Relaxed structures: R-3c AlF3(10-14) on Cmcm Sr2Ta2O7(010)

2 cells of AlF3(10-14) on 3 of Sr2Ta2O7(010), with [20-2-1] along [10-1]; the film is strained by +1.9% and −0.3% in the plane and −0.7% along its normal. The learned potential PET-MAD placed the film on the substrate, for up to three pairs of terminations. DFT then relaxed up to 6 Å on each side of the interface, with the rest of the substrate held and the rest of the film rigid, and the same atoms of each slab alone.

The interface (32 Al, 96 F, 84 O, 24 Sr and 24 Ta atoms), relaxed in r2SCAN+rVV10:
260
Lattice="3.9549 5.6893 0 -7.9098 5.6893 0 0 0 60.48" pbc="T T F"
O -1.976 2.858 7.482
O 1.979 2.858 7.482
O -5.932 5.657 7.495
O -1.977 5.657 7.495
O 1.978 5.657 7.495
O -1.976 8.547 7.482
Sr -3.955 4.257 7.988
Sr 0 4.257 7.988
Sr -3.955 9.946 7.988
Ta -5.931 7.107 8.601
Ta -1.976 7.107 8.601
Ta 1.979 7.107 8.601
O 0 1.422 8.964
O -3.955 7.112 8.964
O 0 7.112 8.964
O -1.98 2.824 10.323
O -5.933 5.72 10.331
O -1.978 5.72 10.331
O 1.977 5.72 10.331
O -5.935 8.513 10.323
O -1.98 8.513 10.323
Sr 0.005 1.424 11.568
Ta -5.928 4.268 11.555
Ta -1.973 4.268 11.555
Ta 1.982 4.268 11.555
Sr -3.95 7.113 11.568
Sr 0.005 7.113 11.568
O -3.955 4.267 11.764
O 0 4.267 11.764
O -3.955 9.956 11.764
O -1.977 2.845 13.045
O 1.977 2.845 13.045
O -5.932 5.689 13.045
O -1.977 5.689 13.045
O 1.977 5.689 13.045
O -1.977 8.534 13.045
O 0 1.422 14.327
O -3.955 7.112 14.327
O 0 7.112 14.327
Ta -1.977 1.422 14.542
Sr -3.955 4.267 14.5
Sr 0 4.267 14.5
Ta -5.932 7.112 14.542
Ta -1.977 7.112 14.542
Sr -3.955 9.956 14.5
O -1.977 2.893 15.75
O 1.977 2.893 15.75
O -5.932 5.641 15.75
O -1.977 5.641 15.75
O 1.977 5.641 15.75
O -1.977 8.582 15.75
O -3.955 4.267 17.11
O 0 4.267 17.11
O -3.955 9.956 17.11
Ta -5.932 4.267 17.396
Ta -1.977 4.267 17.396
Ta 1.977 4.267 17.396
O -1.977 2.907 18.668
O 1.977 2.907 18.668
O -5.932 5.627 18.668
O -1.977 5.627 18.668
O 1.977 5.627 18.668
O -1.977 8.596 18.668
Sr 0 1.422 18.834
Sr -3.955 7.112 18.834
Sr 0 7.112 18.834
Sr -5.932 4.267 20.85
Sr -1.977 4.267 20.85
Sr 1.977 4.267 20.85
O 0 0.062 21.016
O 0 2.783 21.016
O -3.955 5.751 21.016
O 0 5.751 21.016
O -3.955 8.472 21.016
O 0 8.472 21.016
Ta 0 1.422 22.287
Ta -3.955 7.112 22.287
Ta 0 7.112 22.287
O -1.977 1.422 22.573
O -5.932 7.112 22.573
O -1.977 7.112 22.573
O 0 0.048 23.933
O 0 2.796 23.933
O -3.955 5.737 23.933
O 0 5.737 23.933
O -3.955 8.486 23.933
O 0 8.486 23.933
Ta -3.955 4.267 25.141
Ta 0 4.267 25.141
Ta -3.955 9.956 25.141
Sr -1.977 1.422 25.183
Sr -5.932 7.112 25.183
Sr -1.977 7.112 25.183
O -5.932 4.267 25.357
O -1.977 4.267 25.357
O 1.977 4.267 25.357
O 0 0 26.638
O -3.955 2.845 26.638
O 0 2.845 26.638
O -3.955 5.689 26.638
O 0 5.689 26.638
O -3.955 8.534 26.638
O -1.963 7.106 27.949
O 1.971 7.104 27.88
O -5.941 7.124 27.973
Ta -0.021 1.411 28.146
Sr 1.952 4.247 28.135
Sr -5.952 4.285 28.059
Sr -1.973 4.289 28.133
Ta -3.966 7.128 28.143
Ta 0.012 7.141 28.113
O -3.875 2.961 29.235
O 3.837 5.547 29.204
O -0.12 2.83 29.429
O -3.869 5.704 29.4
O -3.879 8.507 29.424
O 0.044 5.752 29.477
O -5.957 4.412 30.516
O 1.974 4.059 30.721
O -1.975 4.39 30.784
Ta -4.068 4.309 31.047
Ta 0.017 4.303 31.143
Ta -3.919 10.077 31.055
Sr -2.12 7.011 31.242
Sr -2.081 1.634 31.426
O -0.287 8.37 31.75
O -0.075 0.319 31.752
O -0.179 2.942 32.387
O 0.261 5.676 32.351
Sr -5.911 7.599 32.425
O -3.577 8.8 32.42
O -4.154 5.486 32.473
F -2.403 3.239 33.356
F 1.988 4.171 33.435
F -2.043 6.963 33.485
F -6.388 5.728 33.617
F 2.34 6.697 33.92
Al -1.012 2.759 34.248
Al 1.026 5.429 34.207
Al -2.892 8.29 34.231
F -1.412 9.335 34.212
Al -4.837 5.362 34.3
F -4.391 7.201 34.334
F -0.376 4.386 34.501
F 0.487 2.059 35.037
F 0.115 6.704 35.129
F -3.816 9.531 35.148
F -3.366 4.936 35.176
F -1.836 2.908 35.817
F 1.759 4.866 35.753
F -2.299 7.592 35.811
F -5.673 5.787 35.883
F -5.411 8.24 36.616
F -0.168 0.213 36.651
F -4.167 3.055 36.687
Al -2.773 4.179 36.72
F -1.402 5.338 36.712
Al -6.716 7.031 36.676
Al -0.818 7.045 36.677
Al -4.748 9.912 36.671
F 0.199 2.527 37.63
F -3.731 5.364 37.678
F 0.608 6.525 37.664
F -3.349 9.368 37.664
F -2.148 3.417 38.212
F 2.237 4.573 38.181
F -6.097 6.301 38.209
F -1.718 7.405 38.208
F -0.122 4.598 39.147
F -4.076 7.443 39.147
F -1.312 1.197 39.169
Al -0.714 2.895 39.167
F -5.267 4.041 39.169
Al -4.669 5.74 39.167
Al 1.263 5.739 39.165
Al -2.692 8.583 39.165
F 0.71 2.38 40.158
F -3.245 5.224 40.158
F 0.3 6.902 40.152
F -3.655 9.747 40.152
F -1.66 3.259 40.656
F 1.903 4.955 40.654
F -5.615 6.104 40.656
F -2.052 7.8 40.654
F -0.04 0.448 41.625
F -3.995 3.293 41.625
Al -2.611 4.433 41.643
F -1.231 5.581 41.647
Al -6.566 7.278 41.643
Al -0.632 7.279 41.645
F -5.186 8.425 41.647
Al -4.587 10.124 41.645
F 0.381 2.752 42.63
F -3.573 5.597 42.63
F 0.792 6.764 42.636
F -3.163 9.609 42.636
F -1.97 3.65 43.132
F 2.377 4.798 43.134
F -5.925 6.495 43.132
F -1.578 7.643 43.134
F -1.15 1.431 44.126
Al -0.551 3.13 44.123
F -5.104 4.276 44.126
F 0.041 4.832 44.103
Al -4.506 5.974 44.123
Al 1.426 5.973 44.121
F -3.914 7.677 44.103
Al -2.529 8.818 44.121
F 0.873 2.614 45.115
F -3.082 5.459 45.115
F 0.463 7.137 45.108
F -3.492 9.981 45.108
F -1.497 3.493 45.612
F 2.066 5.19 45.61
F -5.452 6.338 45.612
F -1.889 8.034 45.61
F 0.123 0.682 46.581
F -3.832 3.527 46.581
Al -2.448 4.668 46.599
F -1.068 5.815 46.604
Al -6.403 7.512 46.599
Al -0.469 7.514 46.602
F -5.023 8.66 46.604
Al -4.424 10.358 46.602
F 0.538 3.001 47.585
F -3.417 5.846 47.585
F 0.96 6.997 47.586
F -2.995 9.841 47.586
F -1.832 3.895 48.116
F 2.564 5.019 48.115
F -5.787 6.739 48.116
F -1.391 7.864 48.115
F 0.201 5.068 49.047
F -3.754 7.913 49.047
F -0.974 1.662 49.076
Al -0.408 3.372 49.086
F -4.929 4.506 49.076
Al -4.363 6.217 49.086
Al 1.603 6.193 49.083
Al -2.352 9.038 49.083
F 1.017 2.92 50.06
F -2.938 5.764 50.06
F 0.695 7.378 50.061
F -3.26 10.223 50.061
F -1.291 3.721 50.649
F 2.201 5.441 50.639
F -5.246 6.566 50.649
F -1.754 8.285 50.639
F 0.286 0.912 51.345
F -3.669 3.757 51.345
F -0.907 6.057 51.416
F -4.862 8.902 51.416
Al -2.314 4.931 51.5
Al -0.276 7.738 51.498
Al -6.269 7.776 51.5
Al -4.231 10.583 51.498
F 1.172 2.614 52.99
F -2.783 5.458 52.99
F 0.39 7.557 52.996
F -3.565 10.402 52.996

The strained slab of R-3c AlF3(10-14) alone (32 Al and 96 F atoms), relaxed in r2SCAN+rVV10:
128
Lattice="3.9549 5.6893 0 -7.9098 5.6893 0 0 0 33.6" pbc="T T F"
F -1.581 2.894 6.773
F 1.575 4.929 6.777
F -5.686 5.797 6.844
F -2.263 7.642 6.859
Al -0.907 2.681 8.252
Al -4.89 5.537 8.258
Al 1.125 5.487 8.252
F -4.239 7.215 8.327
Al -2.805 8.306 8.263
F -0.283 4.366 8.357
F 2.482 6.66 8.378
F -1.463 9.501 8.353
F 0.571 2.125 9.105
F -3.399 4.985 9.101
F 0.105 6.697 9.102
F -3.83 9.531 9.097
F -1.893 3.033 9.678
F 1.767 4.651 9.676
F -5.831 5.866 9.711
F -2.207 7.506 9.717
F -0.204 0.208 10.669
F -4.162 3.056 10.67
Al -2.793 4.22 10.651
F -1.397 5.346 10.686
Al -0.776 7.037 10.662
Al -6.745 7.062 10.66
F -5.347 8.188 10.686
Al -4.728 9.88 10.651
F 0.204 2.541 11.624
F -3.75 5.386 11.625
F 0.645 6.517 11.621
F -3.311 9.36 11.621
F -2.14 3.427 12.151
F 2.236 4.569 12.153
F -6.097 6.277 12.16
F -1.716 7.408 12.165
F -1.313 1.199 13.137
Al -0.714 2.898 13.135
F -5.268 4.044 13.137
F -0.122 4.6 13.114
Al -4.669 5.742 13.135
Al 1.262 5.741 13.133
F -4.077 7.445 13.114
Al -2.693 8.585 13.133
F 0.71 2.382 14.126
F -3.245 5.227 14.126
F 0.299 6.905 14.12
F -3.656 9.749 14.12
F -1.661 3.261 14.623
F 1.902 4.958 14.622
F -5.615 6.106 14.623
F -2.053 7.802 14.622
F -0.041 0.45 15.592
F -3.996 3.295 15.592
Al -2.611 4.436 15.611
F -1.232 5.583 15.615
Al -6.566 7.28 15.611
Al -0.633 7.282 15.613
F -5.187 8.428 15.615
Al -4.588 10.126 15.613
F 0.381 2.755 16.598
F -3.574 5.599 16.598
F 0.791 6.766 16.604
F -3.164 9.611 16.604
F -1.971 3.652 17.1
F 2.376 4.801 17.102
F -5.926 6.497 17.1
F -1.579 7.646 17.102
F -1.15 1.433 18.093
Al -0.551 3.132 18.091
F -5.105 4.278 18.093
F 0.041 4.835 18.071
Al -4.506 5.977 18.091
Al 1.425 5.975 18.089
F -3.914 7.679 18.071
Al -2.53 8.82 18.089
F 0.873 2.617 19.082
F -3.082 5.461 19.082
F 0.462 7.139 19.076
F -3.493 9.984 19.076
F -1.498 3.496 19.58
F 2.065 5.192 19.578
F -5.452 6.34 19.58
F -1.89 8.037 19.578
F 0.122 0.685 20.549
F -3.833 3.53 20.549
Al -2.448 4.67 20.567
F -1.069 5.818 20.571
Al -6.403 7.515 20.567
Al -0.47 7.516 20.569
F -5.024 8.662 20.571
Al -4.425 10.361 20.569
F 0.537 3.004 21.553
F -3.418 5.848 21.553
F 0.959 6.999 21.553
F -2.996 9.843 21.553
F -1.832 3.897 22.084
F 2.563 5.021 22.082
F -5.787 6.742 22.084
F -1.392 7.866 22.082
F -0.975 1.664 23.044
F -4.93 4.509 23.044
F 0.2 5.07 23.015
F -3.755 7.915 23.015
Al -0.408 3.375 23.054
Al -4.363 6.219 23.054
Al 1.602 6.195 23.051
Al -2.353 9.04 23.051
F 1.016 2.922 24.028
F -2.938 5.767 24.028
F 0.695 7.38 24.029
F -3.26 10.225 24.029
F -1.292 3.724 24.616
F 2.2 5.443 24.606
F -5.246 6.568 24.616
F -1.755 8.288 24.606
F 0.286 0.914 25.313
F -3.669 3.759 25.313
F -0.907 6.059 25.384
F -4.862 8.904 25.384
Al -2.315 4.933 25.468
Al -0.277 7.741 25.465
Al -6.27 7.778 25.468
Al -4.232 10.585 25.465
F 1.171 2.616 26.958
F -2.784 5.461 26.958
F 0.389 7.56 26.964
F -3.566 10.404 26.964

The interface (32 Al, 96 F, 84 O, 24 Sr and 24 Ta atoms), relaxed in r2SCAN+rVV10:
260
Lattice="3.9549 5.6893 0 -7.9098 5.6893 0 0 0 60.48" pbc="T T F"
O -1.976 2.858 7.408
O 1.979 2.858 7.408
O -5.932 5.657 7.42
O -1.977 5.657 7.42
O 1.978 5.657 7.42
O -1.976 8.547 7.408
Sr -3.955 4.257 7.914
Sr 0 4.257 7.914
Sr -3.955 9.946 7.914
Ta -5.931 7.107 8.527
Ta -1.976 7.107 8.527
Ta 1.979 7.107 8.527
O 0 1.422 8.89
O -3.955 7.112 8.89
O 0 7.112 8.89
O -1.98 2.824 10.249
O -5.935 8.513 10.249
O -1.98 8.513 10.249
O -5.933 5.72 10.257
O -1.978 5.72 10.257
O 1.977 5.72 10.257
Sr 0.005 1.424 11.493
Ta -5.928 4.268 11.481
Ta -1.973 4.268 11.481
Ta 1.982 4.268 11.481
Sr -3.95 7.113 11.493
Sr 0.005 7.113 11.493
O -3.955 4.267 11.69
O 0 4.267 11.69
O -3.955 9.956 11.69
O -1.977 2.845 12.971
O 1.977 2.845 12.971
O -5.932 5.689 12.971
O -1.977 5.689 12.971
O 1.977 5.689 12.971
O -1.977 8.534 12.971
O 0 1.422 14.253
O -3.955 7.112 14.253
O 0 7.112 14.253
Sr -3.955 4.267 14.426
Sr 0 4.267 14.426
Sr -3.955 9.956 14.426
Ta -1.977 1.422 14.468
Ta -5.932 7.112 14.468
Ta -1.977 7.112 14.468
O -1.977 2.893 15.676
O 1.977 2.893 15.676
O -5.932 5.641 15.676
O -1.977 5.641 15.676
O 1.977 5.641 15.676
O -1.977 8.582 15.676
O -3.955 4.267 17.036
O 0 4.267 17.036
O -3.955 9.956 17.036
Ta -5.932 4.267 17.322
Ta -1.977 4.267 17.322
Ta 1.977 4.267 17.322
O -1.977 2.907 18.593
O 1.977 2.907 18.593
O -5.932 5.627 18.593
O -1.977 5.627 18.593
O 1.977 5.627 18.593
O -1.977 8.596 18.593
Sr 0 1.422 18.76
Sr -3.955 7.112 18.76
Sr 0 7.112 18.76
Sr -5.932 4.267 20.776
Sr -1.977 4.267 20.776
Sr 1.977 4.267 20.776
O 0 0.062 20.942
O 0 2.783 20.942
O -3.955 5.751 20.942
O 0 5.751 20.942
O -3.955 8.472 20.942
O 0 8.472 20.942
Ta 0 1.422 22.213
Ta -3.955 7.112 22.213
Ta 0 7.112 22.213
O -1.977 1.422 22.499
O -5.932 7.112 22.499
O -1.977 7.112 22.499
O 0 0.048 23.859
O 0 2.796 23.859
O -3.955 5.737 23.859
O 0 5.737 23.859
O -3.955 8.486 23.859
O 0 8.486 23.859
Sr -1.977 1.422 25.109
Ta -3.955 4.267 25.067
Ta 0 4.267 25.067
Sr -5.932 7.112 25.109
Sr -1.977 7.112 25.109
Ta -3.955 9.956 25.067
O -5.932 4.267 25.282
O -1.977 4.267 25.282
O 1.977 4.267 25.282
O 0 0 26.564
O -3.955 2.845 26.564
O 0 2.845 26.564
O -3.955 5.689 26.564
O 0 5.689 26.564
O -3.955 8.534 26.564
O 1.974 7.105 27.808
O -5.937 7.125 27.906
O -1.959 7.106 27.876
Sr -5.946 4.285 27.985
Ta 0.016 7.142 28.037
Ta -0.017 1.412 28.071
Sr 1.957 4.247 28.059
Sr -1.968 4.289 28.057
Ta -3.961 7.129 28.068
O 3.841 5.547 29.129
O -3.871 2.961 29.164
O -3.859 5.706 29.327
O -0.114 2.831 29.356
O 0.05 5.754 29.405
O -3.869 8.51 29.352
O -5.947 4.417 30.444
O 1.984 4.059 30.647
O -1.964 4.389 30.712
Ta -4.056 4.311 30.972
Ta -3.908 10.081 30.981
Ta 0.03 4.306 31.067
Sr -2.106 7.011 31.168
Sr -2.066 1.639 31.352
O -0.062 0.317 31.687
O -0.275 8.374 31.674
O -0.162 2.948 32.319
O 0.281 5.675 32.279
Sr -5.894 7.6 32.341
O -3.558 8.804 32.346
O -4.141 5.492 32.396
F -2.388 3.244 33.289
F 2.001 4.172 33.366
F -2.026 6.969 33.414
F -6.371 5.737 33.545
F 2.358 6.7 33.85
Al 1.044 5.433 34.133
F -1.387 9.335 34.145
Al -0.991 2.764 34.173
Al -4.817 5.366 34.221
Al -2.874 8.296 34.156
F -4.372 7.206 34.26
F -0.36 4.394 34.43
F 0.511 2.062 34.962
F -3.347 4.939 35.105
F 0.132 6.707 35.056
F -3.801 9.534 35.075
F -1.817 2.917 35.745
F 1.778 4.875 35.682
F -2.273 7.592 35.737
F -5.648 5.794 35.805
F -5.39 8.249 36.545
F -0.149 0.22 36.582
F -4.146 3.059 36.617
Al -2.753 4.184 36.647
F -1.386 5.346 36.637
Al -6.694 7.035 36.598
Al -0.793 7.049 36.601
Al -4.729 9.92 36.595
F 0.228 2.526 37.568
F -3.707 5.373 37.607
F 0.634 6.531 37.59
F -3.33 9.373 37.591
F -2.127 3.427 38.143
F 2.253 4.579 38.104
F -6.075 6.319 38.143
F -1.7 7.417 38.125
F -1.291 1.204 39.097
Al -0.692 2.903 39.095
F -5.245 4.049 39.097
F -0.1 4.605 39.074
Al -4.647 5.747 39.095
Al 1.285 5.746 39.092
F -4.055 7.45 39.074
Al -2.67 8.591 39.092
F 0.732 2.387 40.086
F -3.223 5.232 40.086
F 0.322 6.91 40.08
F -3.633 9.754 40.08
F -1.638 3.266 40.583
F 1.925 4.963 40.581
F -5.593 6.111 40.583
F -2.03 7.808 40.581
F -0.018 0.456 41.552
F -3.973 3.3 41.552
Al -2.589 4.441 41.57
F -1.209 5.588 41.575
Al -6.544 7.285 41.57
Al -0.61 7.287 41.573
F -5.164 8.433 41.575
Al -4.565 10.132 41.573
F 0.403 2.76 42.558
F -3.551 5.605 42.558
F 0.814 6.771 42.564
F -3.141 9.616 42.564
F -1.949 3.658 43.059
F 2.399 4.806 43.061
F -5.903 6.502 43.059
F -1.556 7.651 43.061
F 0.063 4.84 44.03
Al 1.448 5.98 44.049
F -3.892 7.684 44.03
Al -2.507 8.825 44.049
F -1.128 1.438 44.053
Al -0.529 3.137 44.051
F -5.082 4.283 44.053
Al -4.484 5.982 44.051
F 0.895 2.622 45.042
F -3.06 5.466 45.042
F 0.485 7.144 45.036
F -3.47 9.989 45.036
F -1.475 3.501 45.539
F 2.088 5.197 45.538
F -5.43 6.346 45.539
F -1.867 8.042 45.538
F 0.145 0.69 46.509
F -3.81 3.535 46.509
Al -2.426 4.675 46.527
F -1.046 5.823 46.531
Al -6.381 7.52 46.527
Al -0.447 7.521 46.529
F -5.001 8.667 46.531
Al -4.402 10.366 46.529
F 0.561 3.009 47.508
F -3.394 5.854 47.508
F 0.968 7.002 47.53
F -2.987 9.847 47.53
F -1.817 3.891 48.042
F 2.593 5.038 48.044
F -5.772 6.736 48.042
F -1.362 7.883 48.044
F -0.956 1.673 48.986
Al -0.385 3.381 49.001
F -4.911 4.517 48.986
F 0.22 5.079 48.957
Al -4.34 6.226 49.001
Al 1.624 6.203 49.016
F -3.734 7.923 48.957
Al -2.331 9.048 49.016
F 1.028 2.928 49.978
F -2.926 5.773 49.978
F 0.751 7.388 50.023
F -3.204 10.233 50.023
F -1.258 3.729 50.553
F 2.222 5.459 50.565
F -5.213 6.574 50.553
F -1.733 8.304 50.565
F 0.345 0.905 51.284
F -3.61 3.75 51.284
F -0.863 6.051 51.288
F -4.818 8.896 51.288
Al -2.272 4.933 51.401
Al -6.227 7.778 51.401
Al -0.274 7.75 51.434
Al -4.229 10.595 51.434
F 1.289 2.585 52.918
F -2.666 5.429 52.918
F 0.134 7.635 53.015
F -3.821 10.48 53.015

The strained slab of R-3c AlF3(10-14) alone (32 Al and 96 F atoms), relaxed in r2SCAN+rVV10:
128
Lattice="3.9549 5.6893 0 -7.9098 5.6893 0 0 0 33.6" pbc="T T F"
F -5.456 5.749 6.72
F -2.328 7.806 6.719
F -1.709 2.959 6.819
F 1.77 4.774 6.811
Al -0.876 2.698 8.21
Al -4.795 5.531 8.204
Al 1.218 5.461 8.205
Al -2.765 8.341 8.207
F -0.221 4.373 8.269
F 2.556 6.66 8.29
F -4.171 7.22 8.314
F -1.406 9.512 8.334
F 0.191 6.686 9.044
F 0.617 2.142 9.052
F -3.317 4.979 9.06
F -3.782 9.549 9.058
F -5.79 5.884 9.625
F -2.122 7.504 9.631
F -1.803 3.025 9.672
F 1.816 4.672 9.665
F -0.145 0.219 10.62
F -4.092 3.058 10.622
Al -2.723 4.224 10.614
F -1.321 5.347 10.64
Al -0.705 7.039 10.601
Al -6.685 7.072 10.603
F -5.288 8.198 10.634
Al -4.666 9.889 10.614
F 0.266 2.551 11.574
F -3.682 5.394 11.577
F 0.711 6.519 11.571
F -3.244 9.369 11.574
F -2.077 3.438 12.115
F 2.306 4.572 12.118
F -6.028 6.277 12.102
F -1.656 7.418 12.101
F -1.246 1.207 13.089
Al -0.647 2.905 13.087
F -5.201 4.051 13.089
F -0.055 4.608 13.066
Al -4.602 5.75 13.087
Al 1.329 5.748 13.085
F -4.01 7.453 13.066
Al -2.626 8.593 13.085
F 0.777 2.39 14.078
F -3.178 5.234 14.078
F 0.367 6.912 14.072
F -3.588 9.757 14.072
F -1.593 3.269 14.576
F 1.969 4.965 14.574
F -5.548 6.114 14.576
F -1.985 7.81 14.574
F 0.026 0.458 15.545
F -3.929 3.303 15.545
Al -2.544 4.443 15.563
F -1.165 5.591 15.567
Al -6.499 7.288 15.563
Al -0.566 7.29 15.565
F -5.119 8.435 15.567
Al -4.521 10.134 15.565
F 0.448 2.762 16.55
F -3.507 5.607 16.55
F 0.858 6.774 16.556
F -3.097 9.619 16.556
F -1.904 3.66 17.052
F 2.443 4.808 17.054
F -5.859 6.505 17.052
F -1.512 7.653 17.054
F -1.083 1.441 18.045
Al -0.484 3.14 18.043
F -5.038 4.286 18.045
F 0.108 4.842 18.023
Al -4.439 5.984 18.043
Al 1.492 5.983 18.041
F -3.847 7.687 18.023
Al -2.463 8.828 18.041
F 0.94 2.624 19.034
F -3.015 5.469 19.034
F 0.53 7.147 19.028
F -3.425 9.991 19.028
F -1.43 3.503 19.532
F 2.132 5.2 19.53
F -5.385 6.348 19.532
F -1.823 8.044 19.53
F 0.189 0.692 20.501
F -3.766 3.537 20.501
Al -2.381 4.678 20.519
F -1.002 5.825 20.523
Al -6.336 7.522 20.519
Al -0.403 7.524 20.521
F -4.956 8.67 20.523
Al -4.358 10.368 20.521
F 0.606 3.012 21.501
F -3.349 5.856 21.501
F 1.012 7.005 21.522
F -2.943 9.849 21.522
F -1.772 3.894 22.035
F 2.637 5.041 22.036
F -5.727 6.739 22.035
F -1.318 7.886 22.036
F 0.265 5.081 22.95
F -3.69 7.926 22.95
F -0.911 1.675 22.978
Al -0.34 3.383 22.993
F -4.866 4.52 22.978
Al -4.295 6.228 22.993
Al 1.668 6.206 23.009
Al -2.287 9.051 23.009
F 1.073 2.931 23.97
F -2.882 5.776 23.97
F 0.795 7.391 24.016
F -3.16 10.236 24.016
F -1.214 3.731 24.545
F -5.169 6.576 24.545
F 2.267 5.461 24.558
F -1.688 8.306 24.558
F 0.389 0.908 25.277
F -3.566 3.753 25.277
F -0.818 6.054 25.28
F -4.773 8.899 25.28
Al -2.228 4.936 25.393
Al -6.183 7.78 25.393
Al -0.23 7.753 25.427
Al -4.184 10.597 25.427
F 1.333 2.587 26.91
F -2.622 5.432 26.91
F 0.178 7.638 27.008
F -3.777 10.482 27.008
